Relaxed structures from a DFT study of the reaction Si2H6(g) → Si2H5* + H* (dissociative adsorption) at the two atoms of one dimer (bare Si and bare Si) on clean Si(001)-2×1, with one Sb atom in the nearest like top site that isn't bonded to the site

They can include metastable forms and reference structures, such as a clean host or a free molecule. Learned potentials proposed many of the starting structures, and made any amorphous part.

A slab (H38SbSi113, net moment 1 μB), relaxed in r2SCAN+rVV10 with the first 64 atoms held:
152
Lattice="15.3748 0 0 0 15.3748 0 0 0 27.5" pbc="T T F"
H 1.922 0.789 6
H 5.766 0.789 6
H 9.609 0.789 6
H 13.453 0.789 6
H 1.922 3.055 6
H 5.766 3.055 6
H 9.609 3.055 6
H 13.453 3.055 6
H 1.922 4.633 6
H 5.766 4.633 6
H 9.609 4.633 6
H 13.453 4.633 6
H 1.922 6.899 6
H 5.766 6.899 6
H 9.609 6.899 6
H 13.453 6.899 6
H 1.922 8.476 6
H 5.766 8.476 6
H 9.609 8.476 6
H 13.453 8.476 6
H 1.922 10.742 6
H 5.766 10.742 6
H 9.609 10.742 6
H 13.453 10.742 6
H 1.922 12.32 6
H 5.766 12.32 6
H 9.609 12.32 6
H 13.453 12.32 6
H 1.922 14.586 6
H 5.766 14.586 6
H 9.609 14.586 6
H 13.453 14.586 6
Si 1.922 1.922 6.968
Si 5.766 1.922 6.968
Si 9.609 1.922 6.968
Si 13.453 1.922 6.968
Si 1.922 5.766 6.968
Si 5.766 5.766 6.968
Si 9.609 5.766 6.968
Si 13.453 5.766 6.968
Si 1.922 9.609 6.968
Si 5.766 9.609 6.968
Si 9.609 9.609 6.968
Si 13.453 9.609 6.968
Si 1.922 13.453 6.968
Si 5.766 13.453 6.968
Si 9.609 13.453 6.968
Si 13.453 13.453 6.968
Si 0 1.922 8.327
Si 3.844 1.922 8.327
Si 7.687 1.922 8.327
Si 11.531 1.922 8.327
Si 0 5.766 8.327
Si 3.844 5.766 8.327
Si 7.687 5.766 8.327
Si 11.531 5.766 8.327
Si 0 9.609 8.327
Si 3.844 9.609 8.327
Si 7.687 9.609 8.327
Si 11.531 9.609 8.327
Si 0 13.453 8.327
Si 3.844 13.453 8.327
Si 7.687 13.453 8.327
Si 11.531 13.453 8.327
Si 7.674 -0.001 9.687
Si 11.584 0 9.69
Si 15.355 -0.001 9.685
Si 3.865 3.844 9.688
Si 7.637 3.845 9.686
Si 11.56 3.843 9.679
Si 15.314 3.844 9.683
Si 3.903 7.689 9.678
Si 7.673 7.689 9.684
Si 11.585 7.686 9.686
Si 15.353 7.687 9.681
Si 3.86 11.531 9.686
Si 7.625 11.53 9.683
Si 11.545 11.533 9.684
Si 15.308 11.532 9.68
Si 3.905 15.372 9.679
Si 1.894 3.844 10.943
Si 9.601 3.851 10.938
Si 1.948 7.685 10.933
Si 1.887 11.531 10.938
Si 9.579 11.532 10.943
Si 1.952 15.373 10.939
Si 9.63 0.009 10.966
Si 9.632 7.683 10.955
Si 13.478 -0.001 11.142
Si 5.748 3.845 11.141
Si 13.43 3.844 11.143
Si 5.79 7.694 11.13
Si 13.478 7.687 11.137
Si 5.738 11.528 11.143
Si 13.422 11.531 11.137
Si 5.792 15.365 11.134
Si 1.925 1.92 12.268
Si 9.645 1.948 12.272
Si 1.923 5.77 12.269
Si 9.651 5.754 12.269
Si 1.913 9.605 12.258
Si 9.609 9.614 12.267
Si 9.603 13.449 12.279
Si 1.921 13.452 12.268
Si 5.755 1.912 12.534
Si 13.45 1.918 12.55
Si 5.761 5.777 12.54
Si 13.44 5.77 12.546
Si 13.441 9.61 12.541
Si 13.453 13.45 12.548
Si 5.769 9.606 12.551
Si 5.768 13.448 12.555
Si 7.801 1.932 13.744
Si 7.819 5.759 13.735
Si 3.739 1.81 13.804
Si 11.423 1.856 13.8
Si 0.106 2.026 13.798
Si 0.096 5.657 13.793
Si 3.74 5.879 13.804
Si 11.419 5.861 13.801
Si 3.729 9.503 13.785
Si 11.423 9.485 13.806
Si 0.094 9.719 13.792
Si 7.809 9.712 13.787
Si 0.105 13.345 13.804
Si 7.787 13.307 13.824
Si 11.427 13.54 13.804
Si 3.739 13.56 13.804
Si 0.992 -0.001 14.538
Si 2.86 3.845 14.532
Si 0.965 7.689 14.527
Si 2.851 11.53 14.53
Si 10.545 11.51 14.532
Si 8.71 15.312 14.525
Si 8.666 7.728 14.682
Si 10.928 3.857 14.916
Si 10.92 0.003 15.218
Si 0.636 3.845 15.249
Si 3.192 7.698 15.249
Si 10.972 7.68 15.297
Si 0.629 11.526 15.256
Si 8.321 11.499 15.268
Si 3.217 15.372 15.266
Sb 8.329 3.847 15.444
H 5.968 6.541 16.289
H 8.009 7.819 16.364
H 5.296 10.245 16.357
Si 6.705 7.496 17.145
Si 5.64 9.53 17.609
H 7.227 6.806 18.351
H 4.415 9.222 18.386
H 6.567 10.346 18.43

A slab (H38SbSi113, net moment 1 μB), relaxed in r2SCAN+rVV10 with the first 64 atoms held:
152
Lattice="15.3748 0 0 0 15.3748 0 0 0 27.5" pbc="T T F"
H 1.922 0.789 6
H 5.766 0.789 6
H 9.609 0.789 6
H 13.453 0.789 6
H 1.922 3.055 6
H 5.766 3.055 6
H 9.609 3.055 6
H 13.453 3.055 6
H 1.922 4.633 6
H 5.766 4.633 6
H 9.609 4.633 6
H 13.453 4.633 6
H 1.922 6.899 6
H 5.766 6.899 6
H 9.609 6.899 6
H 13.453 6.899 6
H 1.922 8.476 6
H 5.766 8.476 6
H 9.609 8.476 6
H 13.453 8.476 6
H 1.922 10.742 6
H 5.766 10.742 6
H 9.609 10.742 6
H 13.453 10.742 6
H 1.922 12.32 6
H 5.766 12.32 6
H 9.609 12.32 6
H 13.453 12.32 6
H 1.922 14.586 6
H 5.766 14.586 6
H 9.609 14.586 6
H 13.453 14.586 6
Si 1.922 1.922 6.968
Si 5.766 1.922 6.968
Si 9.609 1.922 6.968
Si 13.453 1.922 6.968
Si 1.922 5.766 6.968
Si 5.766 5.766 6.968
Si 9.609 5.766 6.968
Si 13.453 5.766 6.968
Si 1.922 9.609 6.968
Si 5.766 9.609 6.968
Si 9.609 9.609 6.968
Si 13.453 9.609 6.968
Si 1.922 13.453 6.968
Si 5.766 13.453 6.968
Si 9.609 13.453 6.968
Si 13.453 13.453 6.968
Si 0 1.922 8.327
Si 3.844 1.922 8.327
Si 7.687 1.922 8.327
Si 11.531 1.922 8.327
Si 0 5.766 8.327
Si 3.844 5.766 8.327
Si 7.687 5.766 8.327
Si 11.531 5.766 8.327
Si 0 9.609 8.327
Si 3.844 9.609 8.327
Si 7.687 9.609 8.327
Si 11.531 9.609 8.327
Si 0 13.453 8.327
Si 3.844 13.453 8.327
Si 7.687 13.453 8.327
Si 11.531 13.453 8.327
Si 7.67 0.001 9.685
Si 11.581 0 9.69
Si 15.354 0 9.685
Si 3.862 3.844 9.684
Si 7.636 3.844 9.683
Si 11.562 3.843 9.678
Si 15.314 3.844 9.683
Si 3.905 7.69 9.679
Si 7.676 7.688 9.689
Si 11.582 7.687 9.692
Si 15.355 7.688 9.686
Si 3.861 11.53 9.683
Si 7.621 11.53 9.678
Si 11.544 11.531 9.684
Si 15.31 11.531 9.679
Si 3.904 15.372 9.678
Si 1.894 3.842 10.942
Si 9.6 3.846 10.933
Si 1.952 7.686 10.94
Si 1.891 11.527 10.934
Si 9.573 11.532 10.935
Si 1.951 15.373 10.938
Si 9.625 0.01 10.963
Si 9.632 7.687 10.973
Si 13.477 0 11.14
Si 5.744 3.844 11.135
Si 13.432 3.844 11.145
Si 5.792 7.698 11.133
Si 13.477 7.687 11.143
Si 5.736 11.529 11.139
Si 13.425 11.53 11.136
Si 5.79 15.363 11.132
Si 1.926 1.918 12.269
Si 9.645 1.946 12.272
Si 9.646 5.744 12.273
Si 1.927 5.764 12.268
Si 1.924 9.609 12.266
Si 9.608 9.623 12.281
Si 1.925 13.447 12.258
Si 9.597 13.452 12.262
Si 5.752 1.912 12.529
Si 5.755 5.774 12.532
Si 13.451 9.613 12.548
Si 13.452 13.45 12.542
Si 13.453 1.918 12.551
Si 13.453 5.768 12.553
Si 5.775 9.614 12.554
Si 5.772 13.445 12.552
Si 7.796 1.935 13.739
Si 7.8 5.752 13.742
Si 3.741 1.809 13.805
Si 11.426 1.851 13.801
Si 0.107 2.026 13.801
Si 0.109 5.656 13.801
Si 11.425 5.837 13.802
Si 3.742 5.877 13.805
Si 3.741 9.505 13.802
Si 11.419 9.53 13.794
Si 0.105 9.712 13.797
Si 7.795 9.759 13.823
Si 0.109 13.342 13.787
Si 7.792 13.296 13.818
Si 11.406 13.535 13.76
Si 3.738 13.554 13.797
Si 2.866 3.843 14.538
Si 0.993 7.685 14.534
Si 8.71 7.75 14.512
Si 2.852 11.529 14.541
Si 8.698 15.308 14.504
Si 0.991 15.369 14.53
Si 10.614 11.54 14.705
Si 10.915 3.843 14.923
Si 10.918 7.693 15.208
Si 10.911 15.362 15.196
Si 0.64 3.841 15.256
Si 3.218 7.692 15.262
Si 0.618 11.531 15.254
Si 8.295 11.529 15.338
Si 3.215 15.366 15.26
Sb 8.314 3.841 15.453
H 11.575 11.537 16.211
H 13.837 14.109 16.211
Si 11.591 12.29 17.579
Si 13.401 13.786 17.591
H 10.263 12.922 17.709
H 14.524 13.169 18.34
H 12.942 15.015 18.283
H 11.715 11.146 18.515

A slab (H38SbSi113, net moment 1 μB), relaxed in r2SCAN+rVV10 with the first 64 atoms held:
152
Lattice="15.3748 0 0 0 15.3748 0 0 0 27.5" pbc="T T F"
H 1.922 0.789 6
H 5.766 0.789 6
H 9.609 0.789 6
H 13.453 0.789 6
H 1.922 3.055 6
H 5.766 3.055 6
H 9.609 3.055 6
H 13.453 3.055 6
H 1.922 4.633 6
H 5.766 4.633 6
H 9.609 4.633 6
H 13.453 4.633 6
H 1.922 6.899 6
H 5.766 6.899 6
H 9.609 6.899 6
H 13.453 6.899 6
H 1.922 8.476 6
H 5.766 8.476 6
H 9.609 8.476 6
H 13.453 8.476 6
H 1.922 10.742 6
H 5.766 10.742 6
H 9.609 10.742 6
H 13.453 10.742 6
H 1.922 12.32 6
H 5.766 12.32 6
H 9.609 12.32 6
H 13.453 12.32 6
H 1.922 14.586 6
H 5.766 14.586 6
H 9.609 14.586 6
H 13.453 14.586 6
Si 1.922 1.922 6.968
Si 5.766 1.922 6.968
Si 9.609 1.922 6.968
Si 13.453 1.922 6.968
Si 1.922 5.766 6.968
Si 5.766 5.766 6.968
Si 9.609 5.766 6.968
Si 13.453 5.766 6.968
Si 1.922 9.609 6.968
Si 5.766 9.609 6.968
Si 9.609 9.609 6.968
Si 13.453 9.609 6.968
Si 1.922 13.453 6.968
Si 5.766 13.453 6.968
Si 9.609 13.453 6.968
Si 13.453 13.453 6.968
Si 0 1.922 8.327
Si 3.844 1.922 8.327
Si 7.687 1.922 8.327
Si 11.531 1.922 8.327
Si 0 5.766 8.327
Si 3.844 5.766 8.327
Si 7.687 5.766 8.327
Si 11.531 5.766 8.327
Si 0 9.609 8.327
Si 3.844 9.609 8.327
Si 7.687 9.609 8.327
Si 11.531 9.609 8.327
Si 0 13.453 8.327
Si 3.844 13.453 8.327
Si 7.687 13.453 8.327
Si 11.531 13.453 8.327
Si 7.672 0 9.686
Si 11.582 0 9.691
Si 15.354 -0.001 9.685
Si 3.863 3.844 9.684
Si 7.636 3.844 9.683
Si 11.562 3.844 9.678
Si 15.315 3.844 9.681
Si 3.905 7.689 9.679
Si 7.674 7.687 9.687
Si 11.583 7.687 9.691
Si 15.355 7.688 9.685
Si 3.858 11.531 9.686
Si 7.62 11.531 9.678
Si 11.544 11.532 9.684
Si 15.31 11.531 9.679
Si 3.904 15.372 9.68
Si 1.895 3.843 10.941
Si 9.6 3.846 10.932
Si 1.952 7.688 10.939
Si 1.888 11.531 10.939
Si 9.571 11.533 10.936
Si 1.95 15.373 10.94
Si 9.627 0.007 10.965
Si 9.63 7.683 10.968
Si 5.745 3.843 11.136
Si 13.434 3.845 11.142
Si 5.792 7.696 11.133
Si 13.478 7.688 11.141
Si 5.736 11.53 11.141
Si 13.425 11.531 11.136
Si 5.791 15.363 11.133
Si 13.478 15.373 11.141
Si 1.927 1.92 12.267
Si 9.647 1.946 12.269
Si 9.646 5.743 12.273
Si 1.927 5.766 12.267
Si 1.923 9.61 12.267
Si 9.604 9.618 12.27
Si 9.6 13.45 12.27
Si 1.92 13.452 12.268
Si 5.755 1.912 12.531
Si 13.458 1.92 12.545
Si 5.756 5.773 12.534
Si 13.455 5.769 12.55
Si 13.455 9.613 12.545
Si 13.451 13.447 12.548
Si 5.775 9.612 12.552
Si 5.774 13.447 12.555
Si 7.802 1.932 13.739
Si 7.802 5.749 13.745
Si 3.741 1.811 13.804
Si 11.431 1.854 13.791
Si 0.109 2.027 13.798
Si 0.109 5.657 13.799
Si 11.428 5.84 13.799
Si 3.741 5.877 13.804
Si 3.742 9.503 13.801
Si 11.416 9.527 13.775
Si 0.106 9.714 13.801
Si 7.796 9.755 13.816
Si 0.103 13.342 13.805
Si 7.793 13.299 13.825
Si 11.408 13.535 13.772
Si 3.74 13.557 13.801
Si 2.862 3.844 14.535
Si 0.993 7.685 14.534
Si 8.713 7.748 14.51
Si 2.857 11.529 14.538
Si 8.712 15.309 14.506
Si 0.991 15.372 14.534
Si 10.61 11.53 14.699
Si 10.924 3.844 14.917
Si 10.928 0 15.198
Si 10.924 7.698 15.203
Si 0.637 3.841 15.255
Si 3.217 7.691 15.263
Si 0.631 11.527 15.262
Si 8.293 11.522 15.334
Si 3.215 15.37 15.261
Sb 8.326 3.838 15.454
H 11.384 11.347 16.282
H 13.098 13.031 16.554
Si 12.093 12.268 17.324
H 9.254 13.693 17.62
H 12.758 11.228 18.15
Si 10.441 13.471 18.472
H 11.029 14.755 18.922
H 10.063 12.649 19.651

A slab (H40SbSi113, net moment 1 μB), relaxed in r2SCAN+rVV10 with the first 64 atoms held:
154
Lattice="15.3748 0 0 0 15.3748 0 0 0 27.5" pbc="T T F"
H 1.922 0.789 6
H 5.766 0.789 6
H 9.609 0.789 6
H 13.453 0.789 6
H 1.922 3.055 6
H 5.766 3.055 6
H 9.609 3.055 6
H 13.453 3.055 6
H 1.922 4.633 6
H 5.766 4.633 6
H 9.609 4.633 6
H 13.453 4.633 6
H 1.922 6.899 6
H 5.766 6.899 6
H 9.609 6.899 6
H 13.453 6.899 6
H 1.922 8.476 6
H 5.766 8.476 6
H 9.609 8.476 6
H 13.453 8.476 6
H 1.922 10.742 6
H 5.766 10.742 6
H 9.609 10.742 6
H 13.453 10.742 6
H 1.922 12.32 6
H 5.766 12.32 6
H 9.609 12.32 6
H 13.453 12.32 6
H 1.922 14.586 6
H 5.766 14.586 6
H 9.609 14.586 6
H 13.453 14.586 6
Si 1.922 1.922 6.968
Si 5.766 1.922 6.968
Si 9.609 1.922 6.968
Si 13.453 1.922 6.968
Si 1.922 5.766 6.968
Si 5.766 5.766 6.968
Si 9.609 5.766 6.968
Si 13.453 5.766 6.968
Si 1.922 9.609 6.968
Si 5.766 9.609 6.968
Si 9.609 9.609 6.968
Si 13.453 9.609 6.968
Si 1.922 13.453 6.968
Si 5.766 13.453 6.968
Si 9.609 13.453 6.968
Si 13.453 13.453 6.968
Si 0 1.922 8.327
Si 3.844 1.922 8.327
Si 7.687 1.922 8.327
Si 11.531 1.922 8.327
Si 0 5.766 8.327
Si 3.844 5.766 8.327
Si 7.687 5.766 8.327
Si 11.531 5.766 8.327
Si 0 9.609 8.327
Si 3.844 9.609 8.327
Si 7.687 9.609 8.327
Si 11.531 9.609 8.327
Si 0 13.453 8.327
Si 3.844 13.453 8.327
Si 7.687 13.453 8.327
Si 11.531 13.453 8.327
Si 3.882 0.001 9.68
Si 15.359 0 9.685
Si 3.861 3.844 9.687
Si 7.635 3.847 9.687
Si 11.564 3.844 9.684
Si 15.333 3.843 9.687
Si 3.878 7.686 9.681
Si 7.651 7.684 9.679
Si 11.581 7.687 9.686
Si 15.363 7.685 9.679
Si 3.854 11.531 9.681
Si 7.621 11.533 9.675
Si 11.565 11.532 9.676
Si 15.338 11.535 9.68
Si 7.672 15.372 9.694
Si 11.586 15.373 9.695
Si 9.599 3.851 10.942
Si 9.612 7.664 10.941
Si 9.588 11.531 10.914
Si 1.938 0.003 10.963
Si 9.634 0.002 10.98
Si 1.906 3.844 10.964
Si 1.935 7.686 10.966
Si 1.905 11.533 10.965
Si 5.777 0.006 11.121
Si 13.481 0.008 11.142
Si 5.745 3.848 11.14
Si 13.442 3.838 11.139
Si 5.768 7.68 11.123
Si 13.481 7.678 11.121
Si 5.734 11.53 11.128
Si 13.447 11.545 11.122
Si 9.564 9.61 12.213
Si 1.922 1.923 12.284
Si 9.644 1.945 12.283
Si 1.924 5.765 12.285
Si 9.617 5.756 12.284
Si 1.919 9.61 12.282
Si 9.63 13.419 12.284
Si 1.926 13.456 12.281
Si 5.732 1.92 12.536
Si 5.743 5.769 12.547
Si 13.482 5.767 12.537
Si 5.718 9.603 12.519
Si 13.51 9.611 12.496
Si 5.72 13.46 12.518
Si 13.492 13.458 12.543
Si 13.467 1.92 12.56
Si 11.434 9.563 13.634
Si 7.783 1.955 13.745
Si 7.763 9.6 13.726
Si 3.727 1.819 13.814
Si 11.425 1.878 13.803
Si 0.115 2.027 13.811
Si 0.116 5.66 13.809
Si 7.799 5.777 13.755
Si 11.441 5.761 13.767
Si 3.729 5.873 13.814
Si 3.724 9.501 13.806
Si 0.117 9.715 13.813
Si 0.126 13.358 13.811
Si 7.752 13.415 13.751
Si 3.727 13.569 13.81
Si 11.462 13.564 13.798
Si 0.989 0.007 14.535
Si 2.862 3.847 14.53
Si 0.976 7.685 14.53
Si 2.882 11.535 14.519
Si 8.734 15.365 14.534
Si 10.748 11.523 14.697
Si 10.796 7.712 14.944
Si 10.914 3.837 15.014
Si 8.389 7.709 14.963
Si 8.368 11.503 14.956
Si 10.941 0.016 15.217
Si 3.211 0.006 15.273
Si 0.64 3.843 15.263
Si 3.2 7.69 15.266
Si 0.662 11.538 15.257
Sb 8.285 3.854 15.455
H 13.456 10.824 16.333
H 11.536 3.863 16.372
H 7.883 7.723 16.368
H 11.102 11.306 16.39
H 7.987 11.498 16.398
Si 11.711 8.173 17.053
Si 12.242 10.462 17.107
H 13.031 7.517 17.262
H 10.827 7.866 18.207
H 12.23 11.154 18.421

A slab (H38SbSi113, net moment 1 μB), relaxed in r2SCAN+rVV10 with the first 64 atoms held:
152
Lattice="15.3748 0 0 0 15.3748 0 0 0 27.5" pbc="T T F"
H 1.922 0.789 6
H 5.766 0.789 6
H 9.609 0.789 6
H 13.453 0.789 6
H 1.922 3.055 6
H 5.766 3.055 6
H 9.609 3.055 6
H 13.453 3.055 6
H 1.922 4.633 6
H 5.766 4.633 6
H 9.609 4.633 6
H 13.453 4.633 6
H 1.922 6.899 6
H 5.766 6.899 6
H 9.609 6.899 6
H 13.453 6.899 6
H 1.922 8.476 6
H 5.766 8.476 6
H 9.609 8.476 6
H 13.453 8.476 6
H 1.922 10.742 6
H 5.766 10.742 6
H 9.609 10.742 6
H 13.453 10.742 6
H 1.922 12.32 6
H 5.766 12.32 6
H 9.609 12.32 6
H 13.453 12.32 6
H 1.922 14.586 6
H 5.766 14.586 6
H 9.609 14.586 6
H 13.453 14.586 6
Si 1.922 1.922 6.968
Si 5.766 1.922 6.968
Si 9.609 1.922 6.968
Si 13.453 1.922 6.968
Si 1.922 5.766 6.968
Si 5.766 5.766 6.968
Si 9.609 5.766 6.968
Si 13.453 5.766 6.968
Si 1.922 9.609 6.968
Si 5.766 9.609 6.968
Si 9.609 9.609 6.968
Si 13.453 9.609 6.968
Si 1.922 13.453 6.968
Si 5.766 13.453 6.968
Si 9.609 13.453 6.968
Si 13.453 13.453 6.968
Si 0 1.922 8.327
Si 3.844 1.922 8.327
Si 7.687 1.922 8.327
Si 11.531 1.922 8.327
Si 0 5.766 8.327
Si 3.844 5.766 8.327
Si 7.687 5.766 8.327
Si 11.531 5.766 8.327
Si 0 9.609 8.327
Si 3.844 9.609 8.327
Si 7.687 9.609 8.327
Si 11.531 9.609 8.327
Si 0 13.453 8.327
Si 3.844 13.453 8.327
Si 7.687 13.453 8.327
Si 11.531 13.453 8.327
Si 7.682 -0.001 9.693
Si 11.583 -0.001 9.695
Si 3.867 3.844 9.686
Si 7.643 3.846 9.689
Si 11.559 3.845 9.681
Si 15.317 3.843 9.681
Si 3.9 7.688 9.678
Si 7.659 7.683 9.677
Si 11.577 7.686 9.687
Si 15.355 7.687 9.683
Si 3.861 11.531 9.685
Si 7.623 11.533 9.678
Si 11.546 11.534 9.681
Si 15.316 11.534 9.676
Si 3.906 15.372 9.679
Si 15.352 15.373 9.69
Si 1.952 0 10.939
Si 1.897 3.843 10.94
Si 1.948 7.688 10.941
Si 9.614 7.675 10.945
Si 1.891 11.532 10.939
Si 9.578 11.542 10.933
Si 9.637 0.001 10.985
Si 9.605 3.856 10.951
Si 5.749 3.845 11.14
Si 13.434 3.837 11.14
Si 5.783 7.691 11.13
Si 13.473 7.687 11.132
Si 5.737 11.528 11.139
Si 13.432 11.544 11.126
Si 5.794 15.363 11.13
Si 13.473 15.371 11.153
Si 9.545 9.613 12.22
Si 1.927 1.921 12.268
Si 9.645 1.949 12.282
Si 1.926 5.765 12.266
Si 9.615 5.763 12.283
Si 1.92 9.611 12.269
Si 9.611 13.438 12.303
Si 1.926 13.453 12.267
Si 5.755 1.91 12.53
Si 5.763 5.772 12.541
Si 13.465 5.766 12.539
Si 5.776 9.606 12.542
Si 13.465 9.622 12.517
Si 5.779 13.448 12.549
Si 13.45 1.92 12.559
Si 13.448 13.444 12.565
Si 7.797 1.922 13.744
Si 11.389 9.596 13.666
Si 3.742 1.813 13.805
Si 11.422 1.852 13.815
Si 0.109 2.03 13.801
Si 0.11 5.655 13.8
Si 7.804 5.787 13.764
Si 11.434 5.775 13.779
Si 3.741 5.876 13.801
Si 3.747 9.5 13.79
Si 0.102 9.723 13.804
Si 7.805 9.697 13.782
Si 0.111 13.348 13.803
Si 7.787 13.286 13.834
Si 11.419 13.517 13.832
Si 3.75 13.565 13.795
Si 0.996 0.002 14.536
Si 2.861 3.845 14.537
Si 0.985 7.689 14.531
Si 2.879 11.533 14.522
Si 8.7 15.296 14.524
Si 10.542 11.517 14.718
Si 10.885 3.83 14.96
Si 8.369 7.737 14.952
Si 10.779 7.723 14.953
Si 10.91 15.371 15.218
Si 0.635 3.843 15.261
Si 3.209 7.694 15.254
Si 0.661 11.536 15.252
Si 8.224 11.477 15.314
Si 3.221 15.372 15.261
Sb 8.276 3.84 15.45
H 13.464 10.763 16.319
H 7.875 7.713 16.362
H 11.141 11.33 16.4
Si 11.69 8.18 17.063
Si 12.238 10.464 17.101
H 13.004 7.506 17.267
H 10.804 7.859 18.213
H 12.299 11.123 18.43
